Relaxed structures from a DFT study of SiH3N(CH3)2 adsorbed on Si-terminated tetragonal MoSi2(112) precovered with 12.1 O per nm²

They can include metastable forms and reference structures, such as a clean host or a free molecule. Learned potentials proposed many of the starting structures, and made any amorphous part.

A slab (C2H9Mo24NO15Si61), relaxed in rev-vdW-DF2 with the first 48 atoms held:
112
Lattice="12.8556 0 0 -3.222 9.6417 0 0 0 27.5" pbc="T T F"
Si 3.178 3.18 6
Si 9.606 3.18 6
Si -0.039 6.394 6
Si 6.389 6.394 6
Si 3.172 9.608 6
Si 9.6 9.608 6
Si 5.609 2.397 6.673
Si 12.036 2.397 6.673
Si 2.392 5.611 6.673
Si 8.82 5.611 6.673
Si -0.825 8.825 6.673
Si 5.603 8.825 6.673
Mo 1.581 1.583 7.321
Mo 8.009 1.583 7.321
Mo 4.793 4.797 7.321
Mo 11.22 4.797 7.321
Mo 1.576 8.011 7.321
Mo 8.004 8.011 7.321
Si 3.982 0.769 7.968
Si 10.41 0.769 7.968
Si 0.765 3.983 7.968
Si 7.193 3.983 7.968
Si 3.977 7.197 7.968
Si 10.404 7.197 7.968
Si 3.196 3.199 8.641
Si 9.624 3.199 8.641
Si -0.02 6.413 8.641
Si 6.407 6.413 8.641
Si 3.191 9.627 8.641
Si 9.619 9.627 8.641
Mo 5.597 2.385 9.289
Mo 12.024 2.385 9.289
Mo 2.38 5.599 9.289
Mo 8.808 5.599 9.289
Mo -0.836 8.813 9.289
Mo 5.591 8.813 9.289
Si 1.57 1.571 9.937
Si 7.997 1.571 9.937
Si 4.781 4.785 9.937
Si 11.209 4.785 9.937
Si 1.564 7.999 9.937
Si 7.992 7.999 9.937
Si 4 0.787 10.609
Si 10.428 0.787 10.609
Si 0.784 4.001 10.609
Si 7.212 4.001 10.609
Si 3.995 7.215 10.609
Si 10.423 7.215 10.609
Mo 3.195 3.198 11.185
Mo 9.611 3.181 11.228
Mo -0.024 6.423 11.197
Mo 6.395 6.413 11.182
Mo 9.618 9.622 11.225
Mo 3.186 9.622 11.254
Si 12.017 2.367 12.03
Si 5.567 2.451 11.973
Si 2.424 5.575 11.995
Si 8.775 5.62 11.99
Si 5.593 8.794 11.981
Si -0.812 8.804 12.108
Si 1.689 1.679 12.523
Si -1.536 4.859 12.495
Si 4.867 4.915 12.524
Si 8.089 8.045 12.538
Si 1.637 8.085 12.544
Si 8.093 1.605 12.584
Mo 0.823 3.993 13.108
Mo 7.201 4.013 13.099
Mo 10.412 7.177 13.124
Mo 10.41 0.704 13.215
Mo 4.058 0.817 13.184
Mo 3.955 7.249 13.197
Si 6.284 0.653 14.231
Si 10.081 2.714 14.539
Si -2.8 9.093 14.498
Si 2.213 5.833 14.561
O 12.273 0.792 14.667
O 9.076 4.031 14.72
O 0.501 5.535 14.698
O 5.688 7.082 14.801
Si 5.793 8.812 14.807
O 4.054 9.005 14.772
Si -0.035 2.461 14.924
O 3.939 2.66 14.858
Si 5.585 3.221 14.941
Si 6.604 5.626 14.947
Si 2.396 3.37 15.046
Si 9.482 5.736 14.995
Si -0.875 6.51 15.002
Si -0.163 9.121 14.966
O 6.337 1.802 15.483
O 11.36 2.984 15.574
O -1.646 9.566 15.589
O 8.017 6.119 15.735
O 2.774 4.827 15.786
O 0.075 7.696 15.766
O 1.262 2.55 15.995
O 5.761 4.546 15.967
O 10.831 5.792 16.022
H 8.749 1.992 16.74
H 7.939 8.178 16.686
H 11.068 0.334 16.754
N 5.958 8.967 16.802
H 4.347 7.585 17.101
C 7.424 9.038 17.138
H 5.979 6.899 17.369
Si 8.375 0.808 17.549
C 5.347 7.783 17.505
H 6.933 0.504 17.65
H 7.553 8.998 18.229
H 5.276 7.992 18.585
H 9.004 0.877 18.897

A slab (C2H9Mo24NO15Si61), relaxed in rev-vdW-DF2 with the first 48 atoms held:
112
Lattice="12.8556 0 0 -3.222 9.6417 0 0 0 27.5" pbc="T T F"
Si 3.178 3.18 6
Si 9.606 3.18 6
Si -0.039 6.394 6
Si 6.389 6.394 6
Si 3.172 9.608 6
Si 9.6 9.608 6
Si 5.609 2.397 6.673
Si 12.036 2.397 6.673
Si 2.392 5.611 6.673
Si 8.82 5.611 6.673
Si -0.825 8.825 6.673
Si 5.603 8.825 6.673
Mo 1.581 1.583 7.321
Mo 8.009 1.583 7.321
Mo 4.793 4.797 7.321
Mo 11.22 4.797 7.321
Mo 1.576 8.011 7.321
Mo 8.004 8.011 7.321
Si 3.982 0.769 7.968
Si 10.41 0.769 7.968
Si 0.765 3.983 7.968
Si 7.193 3.983 7.968
Si 3.977 7.197 7.968
Si 10.404 7.197 7.968
Si 3.196 3.199 8.641
Si 9.624 3.199 8.641
Si -0.02 6.413 8.641
Si 6.407 6.413 8.641
Si 3.191 9.627 8.641
Si 9.619 9.627 8.641
Mo 5.597 2.385 9.289
Mo 12.024 2.385 9.289
Mo 2.38 5.599 9.289
Mo 8.808 5.599 9.289
Mo -0.836 8.813 9.289
Mo 5.591 8.813 9.289
Si 1.57 1.571 9.937
Si 7.997 1.571 9.937
Si 4.781 4.785 9.937
Si 11.209 4.785 9.937
Si 1.564 7.999 9.937
Si 7.992 7.999 9.937
Si 4 0.787 10.609
Si 10.428 0.787 10.609
Si 0.784 4.001 10.609
Si 7.212 4.001 10.609
Si 3.995 7.215 10.609
Si 10.423 7.215 10.609
Mo 3.199 3.194 11.186
Mo 9.607 3.182 11.203
Mo -0.022 6.424 11.195
Mo 6.393 6.416 11.191
Mo 9.612 9.624 11.223
Mo 3.197 9.622 11.266
Si 5.593 8.806 11.942
Si 5.58 2.439 11.986
Si 11.978 2.39 12.047
Si 2.423 5.561 11.975
Si 8.782 5.613 11.998
Si -0.821 8.801 12.116
Si 1.681 1.673 12.513
Si -1.535 4.856 12.499
Si 4.87 4.907 12.522
Si 1.632 8.081 12.536
Si 8.094 8.059 12.538
Si 8.113 1.635 12.595
Mo 0.83 3.989 13.1
Mo 7.203 4.016 13.098
Mo 10.415 7.167 13.131
Mo 4.047 0.808 13.19
Mo 3.945 7.242 13.209
Mo 10.419 0.733 13.254
Si 6.238 0.576 14.262
Si 5.755 8.695 14.409
Si 2.216 5.81 14.539
Si -2.823 9.051 14.546
O 12.287 0.782 14.661
O 0.511 5.516 14.701
O 3.971 2.638 14.828
O 9.158 3.983 14.773
O 4.043 8.952 14.763
Si 0.021 2.437 14.898
Si 5.617 3.188 14.919
O 5.669 7.045 14.885
Si 2.439 3.357 15.014
Si 6.621 5.607 14.995
Si 9.502 5.683 14.995
Si -0.863 6.495 15.002
Si -0.187 9.112 14.969
Si 9.98 2.541 15.102
O 6.355 1.755 15.474
O -1.664 9.522 15.629
O 11.509 2.976 15.679
O 8.046 6.098 15.741
O 2.812 4.814 15.752
O 0.093 7.684 15.751
O 1.336 2.51 15.956
O 5.795 4.486 15.982
O 10.854 5.77 16.027
H 7.922 0.79 16.795
H 9.58 0.093 16.925
N 9.481 2.221 17.023
H 7.59 3.222 17.053
C 8.895 0.872 17.291
H 8.988 4.255 17.473
H 11.982 1.259 17.631
C 8.548 3.257 17.579
Si 11.05 2.341 18.029
H 11.572 3.721 18.112
H 8.759 0.74 18.375
H 8.38 3.049 18.647
H 10.484 1.975 19.366

A slab (C2H9Mo24NO15Si61), relaxed in rev-vdW-DF2 with the first 48 atoms held:
112
Lattice="12.8556 0 0 -3.222 9.6417 0 0 0 27.5" pbc="T T F"
Si 3.178 3.18 6
Si 9.606 3.18 6
Si -0.039 6.394 6
Si 6.389 6.394 6
Si 3.172 9.608 6
Si 9.6 9.608 6
Si 5.609 2.397 6.673
Si 12.036 2.397 6.673
Si 2.392 5.611 6.673
Si 8.82 5.611 6.673
Si -0.825 8.825 6.673
Si 5.603 8.825 6.673
Mo 1.581 1.583 7.321
Mo 8.009 1.583 7.321
Mo 4.793 4.797 7.321
Mo 11.22 4.797 7.321
Mo 1.576 8.011 7.321
Mo 8.004 8.011 7.321
Si 3.982 0.769 7.968
Si 10.41 0.769 7.968
Si 0.765 3.983 7.968
Si 7.193 3.983 7.968
Si 3.977 7.197 7.968
Si 10.404 7.197 7.968
Si 3.196 3.199 8.641
Si 9.624 3.199 8.641
Si -0.02 6.413 8.641
Si 6.407 6.413 8.641
Si 3.191 9.627 8.641
Si 9.619 9.627 8.641
Mo 5.597 2.385 9.289
Mo 12.024 2.385 9.289
Mo 2.38 5.599 9.289
Mo 8.808 5.599 9.289
Mo -0.836 8.813 9.289
Mo 5.591 8.813 9.289
Si 1.57 1.571 9.937
Si 7.997 1.571 9.937
Si 4.781 4.785 9.937
Si 11.209 4.785 9.937
Si 1.564 7.999 9.937
Si 7.992 7.999 9.937
Si 4 0.787 10.609
Si 10.428 0.787 10.609
Si 0.784 4.001 10.609
Si 7.212 4.001 10.609
Si 3.995 7.215 10.609
Si 10.423 7.215 10.609
Mo 3.198 3.195 11.187
Mo 9.613 3.184 11.216
Mo -0.022 6.423 11.196
Mo 6.39 6.415 11.189
Mo 3.19 9.621 11.25
Mo 9.615 9.621 11.224
Si 5.575 8.803 11.941
Si 5.583 2.435 11.991
Si 12.014 2.375 12.024
Si 2.421 5.558 11.996
Si 8.778 5.614 11.998
Si -0.819 8.804 12.114
Si 1.688 1.675 12.523
Si -1.538 4.865 12.496
Si 4.868 4.908 12.529
Si 8.094 8.043 12.527
Si 1.635 8.085 12.532
Si 8.087 1.633 12.565
Mo 0.82 3.982 13.109
Mo 7.196 4.018 13.111
Mo 10.409 7.18 13.129
Mo 10.414 0.723 13.21
Mo 4.054 0.809 13.195
Mo 3.942 7.246 13.218
Si 6.192 0.577 14.372
Si 5.747 8.717 14.432
Si -2.849 9.064 14.549
Si 10.076 2.709 14.593
Si 2.212 5.831 14.591
O 12.251 0.785 14.669
O 9.079 4.033 14.728
O 0.508 5.518 14.707
O 3.957 2.63 14.843
O 4.042 8.971 14.781
Si -0.038 2.446 14.94
O 5.656 7.059 14.871
Si -0.216 9.11 14.94
Si 5.61 3.194 14.968
Si 2.409 3.334 15.021
Si 6.6 5.616 15.009
Si 9.474 5.74 15.018
Si -0.875 6.493 14.999
O 6.337 1.766 15.541
O 11.37 2.993 15.591
O -1.678 9.547 15.612
O 8.017 6.126 15.75
O 0.07 7.694 15.733
O 2.8 4.786 15.758
O 1.278 2.529 15.984
O 5.761 4.516 15.997
O 10.835 5.786 16.021
H 4.522 7.652 17.285
H 2.541 9.081 17.347
H 0.39 5.603 17.779
H 4.397 5.939 17.759
N 2.613 7.051 17.929
C 4.065 6.955 18.008
H 1.026 8.436 18.039
C 2.122 8.408 18.117
H 2.45 4.504 18.567
Si 1.638 5.748 18.578
H 4.45 7.224 19.014
H 2.41 8.822 19.106
H 1.236 6.061 19.991

A slab (Mo24O15Si60), relaxed in rev-vdW-DF2 with the first 48 atoms held:
99
Lattice="12.8556 0 0 -3.222 9.6417 0 0 0 27.5" pbc="T T F"
Si 3.178 3.18 6
Si 9.606 3.18 6
Si -0.039 6.394 6
Si 6.389 6.394 6
Si 3.172 9.608 6
Si 9.6 9.608 6
Si 5.609 2.397 6.673
Si 12.036 2.397 6.673
Si 2.392 5.611 6.673
Si 8.82 5.611 6.673
Si -0.825 8.825 6.673
Si 5.603 8.825 6.673
Mo 1.581 1.583 7.321
Mo 8.009 1.583 7.321
Mo 4.793 4.797 7.321
Mo 11.22 4.797 7.321
Mo 1.576 8.011 7.321
Mo 8.004 8.011 7.321
Si 3.982 0.769 7.968
Si 10.41 0.769 7.968
Si 0.765 3.983 7.968
Si 7.193 3.983 7.968
Si 3.977 7.197 7.968
Si 10.404 7.197 7.968
Si 3.196 3.199 8.641
Si 9.624 3.199 8.641
Si -0.02 6.413 8.641
Si 6.407 6.413 8.641
Si 3.191 9.627 8.641
Si 9.619 9.627 8.641
Mo 5.597 2.385 9.289
Mo 12.024 2.385 9.289
Mo 2.38 5.599 9.289
Mo 8.808 5.599 9.289
Mo -0.836 8.813 9.289
Mo 5.591 8.813 9.289
Si 1.57 1.571 9.937
Si 7.997 1.571 9.937
Si 4.781 4.785 9.937
Si 11.209 4.785 9.937
Si 1.564 7.999 9.937
Si 7.992 7.999 9.937
Si 4 0.787 10.609
Si 10.428 0.787 10.609
Si 0.784 4.001 10.609
Si 7.212 4.001 10.609
Si 3.995 7.215 10.609
Si 10.423 7.215 10.609
Mo 3.199 3.193 11.187
Mo 9.613 3.187 11.214
Mo -0.023 6.422 11.194
Mo 6.39 6.415 11.19
Mo 3.188 9.621 11.242
Mo 9.615 9.622 11.223
Si 5.571 8.806 11.945
Si 5.589 2.429 12
Si 12.013 2.375 12.025
Si 2.42 5.557 11.985
Si 8.778 5.615 11.997
Si -0.819 8.803 12.118
Si 1.689 1.674 12.524
Si -1.538 4.865 12.495
Si 4.866 4.908 12.53
Si 8.093 8.045 12.528
Si 1.634 8.085 12.528
Si 8.087 1.642 12.553
Mo 0.822 3.981 13.108
Mo 7.193 4.023 13.113
Mo 10.409 7.181 13.13
Mo 10.409 0.725 13.211
Mo 4.052 0.806 13.204
Mo 3.938 7.247 13.214
Si 6.15 0.556 14.432
Si 5.738 8.718 14.44
Si 10.073 2.711 14.596
Si 2.207 5.808 14.553
Si -2.853 9.063 14.552
O 12.25 0.786 14.668
O 9.077 4.035 14.731
O 0.5 5.521 14.697
O 4.032 8.973 14.787
Si -0.036 2.445 14.94
O 3.952 2.643 14.852
O 5.648 7.063 14.882
Si 5.606 3.203 14.975
Si 2.408 3.35 15.043
Si 6.595 5.624 15.018
Si 9.475 5.742 15.02
Si -0.874 6.499 15.005
Si -0.219 9.108 14.956
O 6.33 1.774 15.554
O 11.371 2.997 15.585
O -1.683 9.544 15.617
O 8.018 6.132 15.746
O 0.078 7.692 15.745
O 2.788 4.811 15.766
O 1.276 2.531 15.987
O 5.761 4.521 16.001
O 10.837 5.787 16.022
